Relaxed structures from a DFT study of the etch step (*O)SiF3 + H2S(g) → *OH + SiF3(SH)(g) (H2S breaking the last Si-O back bond; once the site has reacted with 2 HF) on amorphous SiO2 with 4.1 OH per nm²

They can include metastable forms, forms that only their symmetry keeps from distorting, and reference structures, such as a clean host or a free molecule. Many lattices were held, and may come from another functional. Learned potentials proposed many of the starting structures, and made any amorphous part.

A slab (3 F, 15 H, 59 O, 1 S and 29 Si atoms), relaxed in r2SCAN+rVV10 with the first 34 atoms held:
107
Lattice="12.0481 0 0 -0.1842 12.0409 0 0 0 25" pbc="T T F"
H 6.495 8.504 6
H 1.397 2.37 6.221
H 5.891 4.253 6.189
H 11.44 11.547 6.235
O 0.269 11.591 6.618
O 0.771 2.226 6.933
O 8.161 3.645 7.092
H 10.633 4.226 7.212
Si 6.606 3.958 7.436
Si 6.571 8.685 7.449
Si 0.771 0.764 7.654
O 7.192 10.182 7.744
H 2.94 4.14 7.884
Si 9.444 3.98 8.027
O 5.941 2.668 8.148
O 7.549 7.546 8.092
O 5.076 8.57 8.086
O 2.237 0.405 8.21
O 6.488 5.182 8.481
O 9.145 0.083 8.704
O 11.695 0.874 8.784
O 9.067 5.368 8.81
O 3.884 10.753 8.875
O 9.703 2.679 8.951
Si 7.654 6.183 8.968
Si 7.948 10.878 9.001
Si 3.326 0.06 9.347
Si 10.2 1.178 9.301
Si 4.285 9.267 9.312
O 8.806 9.659 9.647
O 2.968 8.441 9.835
O 6.863 11.426 10.101
O 5.329 9.28 10.562
O 2.308 11.819 10.685
Si 2.971 4.268 9.347
O 2.977 5.866 9.488
Si 5.35 2.512 9.645
O 4.476 1.152 9.656
O 4.347 3.717 10.001
O 1.755 3.55 10.173
O 7.334 6.464 10.526
Si 2.866 7.018 10.586
O 6.598 2.611 10.667
O 10.286 1.047 10.906
Si 9.223 9.511 11.213
O 1.448 6.787 11.337
O 10.749 9.939 11.456
O 4.174 7.028 11.561
O 11.745 3.1 11.742
Si 1.314 3.243 11.715
Si 7.114 11.553 11.705
O 9.062 3.167 11.846
O 9.008 8.015 11.755
Si 4.989 8.401 11.918
Si 10.402 2.24 12.004
Si 7.562 2.531 11.962
Si 7.678 7.112 11.958
O 8.248 10.467 12.094
Si 2.055 0.25 12.163
O 7.843 0.951 12.169
O 2.03 1.879 12.257
O 0.361 11.763 12.354
O 6.439 8.015 12.512
O 1.731 4.521 12.646
Si 11.579 10.439 12.744
O 5.841 11.329 12.683
Si 1.229 6.067 12.781
O 4.017 9.229 12.894
O 7.993 6.005 13.074
O 0.476 9.218 13.198
O 6.793 3.13 13.253
O 2.796 11.575 13.282
O 11.754 6.091 13.352
O 10.457 1.587 13.477
O 2.042 7.061 13.794
H 7.353 3.64 13.889
O 10.567 10.974 13.917
Si 3.44 10.26 14.001
H 6.256 1.821 14.247
H 7.709 10.212 14.316
Si 5.918 11.58 14.316
Si 1.268 8.391 14.364
Si 10.774 0.433 14.545
Si 8.337 6.033 14.657
O 6.033 1.053 14.815
O 7.36 10.95 14.835
Si 11.342 6.443 14.913
O 9.757 6.758 14.942
O 2.367 9.443 14.92
O 4.668 10.754 14.927
O 8.375 4.438 14.978
O 0.121 0.589 15.324
O 7.178 6.845 15.439
O 0.131 7.785 15.358
H 8.515 11.83 15.46
O 9.468 0.44 15.637
H 0.23 1.356 15.896
H 8.387 4.049 15.87
H 11.237 4.425 15.942
O 11.741 5.249 15.918
F 10.432 2.479 16.227
H 7.393 7.329 16.239
Si 9.314 1.528 17.081
F 8.347 2.847 17.105
H 6.76 0.836 17.371
S 7.8 0.252 17.985
F 10.416 1.188 18.182

A slab (3 F, 15 H, 59 O, 1 S and 29 Si atoms), relaxed in r2SCAN+rVV10 with the first 34 atoms held:
107
Lattice="12.0481 0 0 -0.1842 12.0409 0 0 0 25" pbc="T T F"
H 6.495 8.504 6
H 1.397 2.37 6.221
H 5.891 4.253 6.189
H 11.44 11.547 6.236
O 0.269 11.591 6.618
O 0.771 2.226 6.933
O 8.161 3.645 7.092
H 10.633 4.226 7.212
Si 6.606 3.958 7.436
Si 6.571 8.685 7.449
Si 0.771 0.764 7.654
O 7.192 10.182 7.744
H 2.94 4.14 7.884
Si 9.444 3.98 8.027
O 5.941 2.668 8.148
O 7.549 7.546 8.092
O 5.076 8.57 8.086
O 2.237 0.405 8.21
O 6.488 5.182 8.481
O 9.145 0.083 8.704
O 11.695 0.874 8.784
O 9.067 5.368 8.81
O 3.884 10.753 8.875
O 9.703 2.679 8.951
Si 7.654 6.183 8.968
Si 7.948 10.878 9.001
Si 3.326 0.06 9.347
Si 10.2 1.178 9.301
Si 4.285 9.267 9.312
O 8.806 9.659 9.647
O 2.968 8.441 9.835
O 6.863 11.426 10.101
O 5.329 9.28 10.562
O 2.308 11.819 10.685
Si 2.97 4.271 9.348
O 2.982 5.869 9.487
Si 5.349 2.511 9.643
O 4.477 1.151 9.654
O 4.344 3.715 10.002
O 1.749 3.569 10.179
O 7.333 6.465 10.528
Si 2.865 7.02 10.586
O 6.601 2.609 10.661
O 10.278 1.04 10.905
Si 9.216 9.515 11.218
O 1.446 6.788 11.336
O 10.739 9.948 11.449
O 4.169 7.031 11.566
O 11.742 3.087 11.746
Si 1.307 3.25 11.718
Si 7.101 11.553 11.704
O 9.067 3.156 11.848
O 8.999 8.019 11.762
Si 4.983 8.405 11.92
Si 10.404 2.218 12.021
Si 7.566 2.528 11.953
Si 7.674 7.109 11.961
O 8.234 10.465 12.104
Si 2.046 0.266 12.155
O 7.829 0.948 12.175
O 2.044 1.895 12.253
O 0.347 11.794 12.309
O 6.429 8.003 12.525
O 1.705 4.53 12.66
Si 11.586 10.466 12.721
O 5.819 11.329 12.667
Si 1.211 6.079 12.782
O 4.006 9.233 12.893
O 7.992 6 13.078
O 0.525 9.254 13.128
O 6.796 3.152 13.234
O 11.729 6.12 13.342
O 2.778 11.584 13.277
O 10.455 1.574 13.491
O 2.015 7.072 13.804
H 7.39 3.623 13.863
O 10.6 10.963 13.92
Si 3.426 10.273 13.993
H 6.18 1.859 14.208
H 7.79 10.465 14.244
Si 1.257 8.432 14.329
Si 5.872 11.623 14.296
Si 10.763 0.416 14.591
O 5.857 1.102 14.741
Si 8.345 5.983 14.657
Si 11.316 6.525 14.888
O 9.722 6.794 14.917
O 2.359 9.458 14.919
O 4.649 10.763 14.924
O 7.31 11.046 14.853
O 8.484 4.383 14.959
O 0.183 0.629 15.242
O 0.077 7.885 15.306
H 8.595 12.04 15.534
O 7.174 6.575 15.6
O 9.607 0.488 15.732
H 0.371 1.441 15.717
H 8.296 4.012 15.837
H 7.175 7.506 15.832
H 11.316 4.53 15.949
O 11.758 5.384 15.942
F 10.873 2.736 16.784
S 7.884 2.267 17.381
Si 9.908 2.191 17.927
F 10.457 0.81 18.414
H 7.587 3.06 18.428
F 10.108 3.197 19.127

A slab (3 F, 15 H, 59 O, 1 S and 29 Si atoms), relaxed in r2SCAN+rVV10 with the first 34 atoms held:
107
Lattice="12.0481 0 0 -0.1842 12.0409 0 0 0 25" pbc="T T F"
H 6.495 8.504 6
H 1.397 2.37 6.221
H 5.891 4.253 6.189
H 11.44 11.547 6.235
O 0.269 11.591 6.618
O 0.771 2.226 6.933
O 8.161 3.645 7.092
H 10.633 4.226 7.212
Si 6.606 3.958 7.436
Si 6.571 8.685 7.449
Si 0.771 0.764 7.654
O 7.192 10.182 7.744
H 2.94 4.14 7.884
Si 9.444 3.98 8.027
O 5.941 2.668 8.148
O 7.549 7.546 8.092
O 5.076 8.57 8.086
O 2.237 0.405 8.21
O 6.488 5.182 8.481
O 9.145 0.083 8.704
O 11.695 0.874 8.784
O 9.067 5.368 8.81
O 3.884 10.753 8.875
O 9.703 2.679 8.951
Si 7.654 6.183 8.968
Si 7.948 10.878 9.001
Si 3.326 0.06 9.347
Si 10.2 1.178 9.301
Si 4.285 9.267 9.312
O 8.806 9.659 9.647
O 2.968 8.441 9.835
O 6.863 11.426 10.101
O 5.329 9.28 10.562
O 2.308 11.819 10.685
Si 2.944 4.268 9.35
O 2.966 5.866 9.493
O 4.482 1.15 9.66
Si 5.347 2.52 9.65
O 4.314 3.705 10
O 1.713 3.576 10.185
O 7.344 6.47 10.526
Si 2.87 7.021 10.588
O 6.579 2.675 10.688
O 10.268 1.041 10.905
Si 9.272 9.525 11.196
O 1.454 6.797 11.35
O 10.821 9.901 11.39
O 4.173 7.034 11.568
Si 1.284 3.243 11.728
O 9.019 8.039 11.749
Si 7.147 11.528 11.711
O 11.723 3.058 11.802
O 9.045 3.147 11.905
Si 7.693 7.133 11.949
Si 4.993 8.408 11.918
Si 10.371 2.194 12.045
Si 7.527 2.541 11.999
O 7.774 0.959 12.146
O 8.377 10.549 12.067
Si 2.057 0.272 12.153
O 2.047 1.897 12.247
O 0.365 11.784 12.324
O 6.442 8.021 12.502
O 1.694 4.523 12.667
Si 11.643 10.414 12.676
Si 1.221 6.076 12.784
O 5.952 11.176 12.75
O 4.009 9.232 12.893
O 8.016 6.045 13.081
O 0.607 9.216 13.068
O 6.76 3.072 13.319
O 2.797 11.601 13.278
O 11.744 6.137 13.353
O 10.401 1.476 13.489
O 2.044 7.037 13.828
H 7.234 3.66 13.944
O 10.669 10.855 13.906
Si 3.448 10.288 13.982
Si 1.297 8.417 14.305
H 6.565 1.469 14.386
Si 6.097 11.243 14.399
Si 10.76 0.317 14.55
Si 8.248 6.226 14.682
O 6.684 0.67 14.929
Si 11.3 6.546 14.885
O 9.729 6.846 14.941
O 2.369 9.47 14.913
O 4.645 10.768 14.944
O 7.176 10.152 14.952
H 8.087 10.471 15.004
O 8.092 4.679 15.16
O 0.066 0.771 15.297
O 0.101 7.907 15.291
H 7.151 8.121 15.266
O 7.159 7.16 15.407
O 9.51 0.168 15.598
O 11.571 5.349 15.939
H 0.352 0.214 16.049
H 8.266 4.372 16.054
H 0.406 4.992 16.06
F 8.373 2.318 16.641
Si 8.9 0.858 16.903
H -0.125 9.7 17.025
H 1.695 10.314 17.128
F 7.577 12.02 17.51
S 0.526 10.677 17.679
F 10.02 0.997 17.998

A slab (3 F, 15 H, 59 O, 1 S and 29 Si atoms), relaxed in r2SCAN+rVV10 with the first 34 atoms held:
107
Lattice="12.0481 0 0 -0.1842 12.0409 0 0 0 25" pbc="T T F"
H 6.495 8.504 6
H 1.397 2.37 6.221
H 5.891 4.253 6.189
H 11.44 11.547 6.235
O 0.269 11.591 6.618
O 0.771 2.226 6.933
O 8.161 3.645 7.092
H 10.633 4.226 7.212
Si 6.606 3.958 7.436
Si 6.571 8.685 7.449
Si 0.771 0.764 7.654
O 7.192 10.182 7.744
H 2.94 4.14 7.884
Si 9.444 3.98 8.027
O 5.941 2.668 8.148
O 7.549 7.546 8.092
O 5.076 8.57 8.086
O 2.237 0.405 8.21
O 6.488 5.182 8.481
O 9.145 0.083 8.704
O 11.695 0.874 8.784
O 9.067 5.368 8.81
O 3.884 10.753 8.875
O 9.703 2.679 8.951
Si 7.654 6.183 8.968
Si 7.948 10.878 9.001
Si 3.326 0.06 9.347
Si 10.2 1.178 9.301
Si 4.285 9.267 9.312
O 8.806 9.659 9.647
O 2.968 8.441 9.835
O 6.863 11.426 10.101
O 5.329 9.28 10.562
O 2.308 11.819 10.685
Si 2.944 4.267 9.35
O 2.968 5.866 9.493
Si 5.347 2.52 9.65
O 4.483 1.149 9.66
O 4.313 3.704 10
O 1.712 3.578 10.185
O 7.344 6.47 10.526
Si 2.871 7.021 10.588
O 6.578 2.676 10.689
O 10.268 1.041 10.905
Si 9.27 9.524 11.197
O 1.454 6.796 11.347
O 10.819 9.901 11.39
O 4.172 7.036 11.57
Si 1.283 3.242 11.727
Si 7.147 11.529 11.71
O 11.721 3.059 11.802
O 9.017 8.039 11.752
O 9.043 3.148 11.905
Si 7.69 7.133 11.95
Si 4.991 8.411 11.92
Si 10.37 2.195 12.044
Si 7.526 2.541 11.999
O 7.775 0.959 12.144
O 8.376 10.549 12.068
Si 2.058 0.271 12.154
O 2.045 1.897 12.246
O 0.365 11.782 12.321
O 6.44 8.022 12.504
O 1.692 4.522 12.667
Si 11.644 10.412 12.674
O 5.952 11.178 12.748
Si 1.219 6.076 12.78
O 4.007 9.234 12.897
O 8.009 6.044 13.083
O 0.603 9.211 13.064
O 6.759 3.067 13.322
O 11.741 6.137 13.346
O 2.796 11.602 13.281
O 10.398 1.479 13.489
O 2.041 7.035 13.828
H 7.229 3.658 13.947
O 10.673 10.856 13.906
Si 3.445 10.288 13.989
Si 1.296 8.417 14.304
H 6.575 1.459 14.391
Si 6.098 11.235 14.396
Si 10.764 0.32 14.546
Si 8.242 6.226 14.684
O 6.702 0.658 14.93
Si 11.297 6.542 14.878
O 9.726 6.841 14.941
O 2.361 9.472 14.912
O 7.174 10.136 14.942
O 4.647 10.768 14.944
H 8.093 10.436 14.957
O 8.08 4.68 15.167
O 0.072 0.778 15.288
O 0.097 7.904 15.286
H 7.142 8.124 15.255
O 7.158 7.166 15.408
O 9.518 0.168 15.599
O 11.571 5.34 15.928
H 0.4 0.188 15.994
H 0.397 4.952 16.005
H 8.286 4.371 16.052
F 8.373 2.294 16.686
Si 8.888 0.823 16.908
H -0.021 9.598 16.932
F 7.562 11.973 17.495
S 0.542 10.615 17.607
F 9.996 0.922 18.026
H 11.444 10.93 18.228

A slab (3 F, 15 H, 59 O, 1 S and 29 Si atoms), relaxed in r2SCAN+rVV10 with the first 34 atoms held:
107
Lattice="12.0481 0 0 -0.1842 12.0409 0 0 0 25" pbc="T T F"
H 6.495 8.504 6
H 1.397 2.37 6.221
H 5.891 4.253 6.189
H 11.44 11.547 6.235
O 0.269 11.591 6.618
O 0.771 2.226 6.933
O 8.161 3.645 7.092
H 10.633 4.226 7.212
Si 6.606 3.958 7.436
Si 6.571 8.685 7.449
Si 0.771 0.764 7.654
O 7.192 10.182 7.744
H 2.94 4.14 7.884
Si 9.444 3.98 8.027
O 5.941 2.668 8.148
O 7.549 7.546 8.092
O 5.076 8.57 8.086
O 2.237 0.405 8.21
O 6.488 5.182 8.481
O 9.145 0.083 8.704
O 11.695 0.874 8.784
O 9.067 5.368 8.81
O 3.884 10.753 8.875
O 9.703 2.679 8.951
Si 7.654 6.183 8.968
Si 7.948 10.878 9.001
Si 3.326 0.06 9.347
Si 10.2 1.178 9.301
Si 4.285 9.267 9.312
O 8.806 9.659 9.647
O 2.968 8.441 9.835
O 6.863 11.426 10.101
O 5.329 9.28 10.562
O 2.308 11.819 10.685
Si 2.956 4.267 9.348
O 2.971 5.865 9.491
O 4.481 1.151 9.66
Si 5.352 2.517 9.651
O 4.328 3.709 10.001
O 1.728 3.567 10.178
O 7.343 6.468 10.527
Si 2.871 7.02 10.586
O 6.588 2.658 10.687
O 10.27 1.043 10.905
Si 9.265 9.521 11.197
O 1.453 6.794 11.343
O 10.812 9.906 11.389
O 4.174 7.031 11.565
Si 1.29 3.243 11.718
Si 7.142 11.524 11.713
O 11.726 3.078 11.77
O 9.017 8.033 11.751
O 9.048 3.144 11.912
Si 4.988 8.409 11.918
Si 10.386 2.205 12.035
Si 7.532 2.531 12.001
Si 7.687 7.132 11.95
O 8.362 10.534 12.068
Si 2.055 0.265 12.155
O 7.786 0.95 12.157
O 2.034 1.891 12.249
O 0.366 11.771 12.336
O 6.437 8.021 12.505
O 1.706 4.52 12.656
Si 11.624 10.412 12.684
O 5.941 11.182 12.749
Si 1.222 6.07 12.777
O 3.997 9.228 12.89
O 8.002 6.044 13.087
O 0.562 9.201 13.091
O 6.754 3.065 13.314
O 11.744 6.117 13.342
O 2.797 11.598 13.28
O 10.466 1.501 13.482
O 2.038 7.036 13.822
H 7.215 3.657 13.944
O 10.63 10.867 13.893
Si 3.433 10.276 13.987
Si 1.279 8.406 14.318
H 6.524 1.479 14.377
Si 6.073 11.25 14.4
Si 10.708 0.319 14.546
Si 8.237 6.225 14.686
O 6.61 0.687 14.936
Si 11.313 6.505 14.882
O 9.738 6.799 14.943
O 2.347 9.467 14.909
O 4.635 10.744 14.945
O 7.17 10.175 14.953
H 8.074 10.51 15.039
O 8.034 4.69 15.183
H 7.156 8.158 15.216
O 0.098 7.865 15.302
O -0.009 0.72 15.377
O 7.193 7.207 15.414
O 9.398 0.248 15.514
O 11.591 5.292 15.916
H 0.217 0.193 16.148
H 8.207 4.387 16.078
H 0.441 5.062 16.162
H 9.672 8.636 16.427
F 8.296 2.315 16.72
Si 8.843 0.847 16.884
S 10.062 9.464 17.407
F 7.539 11.985 17.497
F 10.004 0.942 17.943
H 8.809 9.615 17.861

A slab (3 F, 15 H, 59 O, 1 S and 29 Si atoms), relaxed in r2SCAN+rVV10 with the first 34 atoms held:
107
Lattice="12.0481 0 0 -0.1842 12.0409 0 0 0 25" pbc="T T F"
H 6.495 8.504 6
H 1.397 2.37 6.221
H 5.891 4.253 6.189
H 11.44 11.547 6.235
O 0.269 11.591 6.618
O 0.771 2.226 6.933
O 8.161 3.645 7.092
H 10.633 4.226 7.212
Si 6.606 3.958 7.436
Si 6.571 8.685 7.449
Si 0.771 0.764 7.654
O 7.192 10.182 7.744
H 2.94 4.14 7.884
Si 9.444 3.98 8.027
O 5.941 2.668 8.148
O 7.549 7.546 8.092
O 5.076 8.57 8.086
O 2.237 0.405 8.21
O 6.488 5.182 8.481
O 9.145 0.083 8.704
O 11.695 0.874 8.784
O 9.067 5.368 8.81
O 3.884 10.753 8.875
O 9.703 2.679 8.951
Si 7.654 6.183 8.968
Si 7.948 10.878 9.001
Si 3.326 0.06 9.347
Si 10.2 1.178 9.301
Si 4.285 9.267 9.312
O 8.806 9.659 9.647
O 2.968 8.441 9.835
O 6.863 11.426 10.101
O 5.329 9.28 10.562
O 2.308 11.819 10.685
Si 2.954 4.272 9.347
O 2.967 5.869 9.493
Si 5.346 2.52 9.647
O 4.479 1.153 9.659
O 4.325 3.714 9.999
O 1.729 3.564 10.174
O 7.339 6.458 10.528
Si 2.863 7.022 10.592
O 6.582 2.662 10.681
O 10.267 1.051 10.907
Si 9.257 9.517 11.202
O 1.447 6.792 11.348
O 10.799 9.894 11.42
O 4.168 7.035 11.569
Si 1.286 3.251 11.714
Si 7.144 11.53 11.71
O 11.719 3.094 11.76
O 9.004 8.028 11.75
O 9.037 3.162 11.892
Si 4.984 8.411 11.921
Si 10.377 2.227 12.02
Si 7.527 2.539 11.99
Si 7.68 7.123 11.952
O 8.36 10.539 12.069
Si 2.043 0.262 12.152
O 7.783 0.959 12.153
O 2.012 1.891 12.255
O 0.35 11.77 12.301
O 6.433 8.014 12.506
O 1.699 4.523 12.657
Si 11.621 10.418 12.702
O 5.94 11.187 12.74
Si 1.215 6.076 12.79
O 4.005 9.24 12.894
O 7.998 6.032 13.091
O 0.562 9.22 13.12
O 6.751 3.08 13.304
O 11.734 6.122 13.347
O 2.781 11.595 13.278
O 10.437 1.552 13.486
O 2.036 7.049 13.818
H 7.204 3.694 13.916
O 10.651 10.922 13.923
Si 3.426 10.28 13.994
Si 1.28 8.408 14.342
H 6.525 1.501 14.367
Si 6.073 11.272 14.385
Si 10.857 0.389 14.526
Si 8.228 6.242 14.689
O 6.62 0.704 14.918
Si 11.312 6.513 14.895
O 9.729 6.794 14.934
O 2.362 9.461 14.922
O 4.635 10.769 14.939
O 7.178 10.21 14.956
O 0.288 0.647 15.139
O 8.032 4.711 15.239
H 7.166 8.169 15.234
H 8.036 10.59 15.184
O 0.095 7.865 15.312
H 0.557 1.54 15.369
O 7.166 7.213 15.405
O 9.732 0.432 15.726
O 11.749 5.35 15.927
H 7.758 4.559 16.148
H 11.189 4.578 16.057
F 10.557 2.735 16.548
Si 9.572 1.526 16.882
F 8.153 2.186 16.964
H 6.316 0.113 17.366
H 6.612 10.297 17.61
S 6.866 11.452 18.243
F 9.997 1.005 18.289

A slab (14 H, 59 O and 28 Si atoms), relaxed in r2SCAN+rVV10 with the first 34 atoms held:
101
Lattice="12.0481 0 0 -0.1842 12.0409 0 0 0 25" pbc="T T F"
H 6.495 8.504 6
H 1.397 2.37 6.221
H 5.891 4.253 6.189
H 11.44 11.547 6.235
O 0.269 11.591 6.618
O 0.771 2.226 6.933
O 8.161 3.645 7.092
H 10.633 4.226 7.212
Si 6.606 3.958 7.436
Si 6.571 8.685 7.449
Si 0.771 0.764 7.654
O 7.192 10.182 7.744
H 2.94 4.14 7.884
Si 9.444 3.98 8.027
O 5.941 2.668 8.148
O 7.549 7.546 8.092
O 5.076 8.57 8.086
O 2.237 0.405 8.21
O 6.488 5.182 8.481
O 9.145 0.083 8.704
O 11.695 0.874 8.784
O 9.067 5.368 8.81
O 3.884 10.753 8.875
O 9.703 2.679 8.951
Si 7.654 6.183 8.968
Si 7.948 10.878 9.001
Si 3.326 0.06 9.347
Si 10.2 1.178 9.301
Si 4.285 9.267 9.312
O 8.806 9.659 9.647
O 2.968 8.441 9.835
O 6.863 11.426 10.101
O 5.329 9.28 10.562
O 2.308 11.819 10.685
Si 2.968 4.27 9.347
O 2.988 5.869 9.481
Si 5.35 2.511 9.645
O 4.48 1.149 9.654
O 4.34 3.711 10.003
O 1.743 3.574 10.178
O 7.336 6.462 10.529
Si 2.87 7.018 10.581
O 6.599 2.617 10.666
O 10.274 1.039 10.905
Si 9.22 9.519 11.217
O 1.448 6.786 11.326
O 10.74 9.957 11.452
O 4.171 7.029 11.564
Si 1.304 3.246 11.718
Si 7.099 11.553 11.705
O 11.74 3.079 11.755
O 9.002 8.022 11.761
O 9.064 3.155 11.857
Si 4.985 8.403 11.919
Si 10.399 2.211 12.026
Si 7.561 2.531 11.963
Si 7.679 7.11 11.959
O 8.237 10.469 12.103
Si 2.049 0.267 12.155
O 7.821 0.949 12.175
O 2.05 1.895 12.245
O 0.35 11.798 12.317
O 6.432 8.003 12.522
O 1.703 4.528 12.659
Si 11.584 10.473 12.729
O 5.824 11.316 12.674
Si 1.213 6.078 12.769
O 4.006 9.224 12.897
O 8.001 6.005 13.082
O 0.519 9.252 13.128
O 6.784 3.142 13.244
O 11.726 6.118 13.321
O 2.777 11.58 13.278
O 10.441 1.559 13.49
O 2.012 7.07 13.796
H 7.339 3.627 13.892
O 10.611 10.963 13.935
Si 3.427 10.269 13.992
H 6.233 1.807 14.237
H 7.815 10.424 14.185
Si 1.253 8.426 14.324
Si 5.899 11.571 14.312
Si 10.725 0.424 14.615
Si 8.319 6.057 14.669
O 5.946 1.048 14.783
O 7.303 10.907 14.85
Si 11.322 6.512 14.869
O 9.734 6.799 14.921
O 2.348 9.46 14.918
O 4.642 10.753 14.932
O 8.352 4.464 15.051
O 0.111 0.85 15.256
O 0.077 7.872 15.306
H 11.667 4.423 15.63
O 7.166 6.758 15.554
H 8.593 11.966 15.583
H 7.168 7.708 15.699
O 9.594 0.428 15.758
O 11.756 5.341 15.898
H 8.291 4.202 15.974
H 0.369 0.431 16.08

A free molecule (3 F, 1 H, 1 S and 1 Si atoms), relaxed in r2SCAN+rVV10:
6
pbc="F F F"
Si 0.402 0.132 0.207
F 0.777 1.178 1.317
F 0.937 -1.278 0.654
F 1.182 0.494 -1.11
S -1.669 0.187 -0.035
H -1.629 -0.713 -1.032
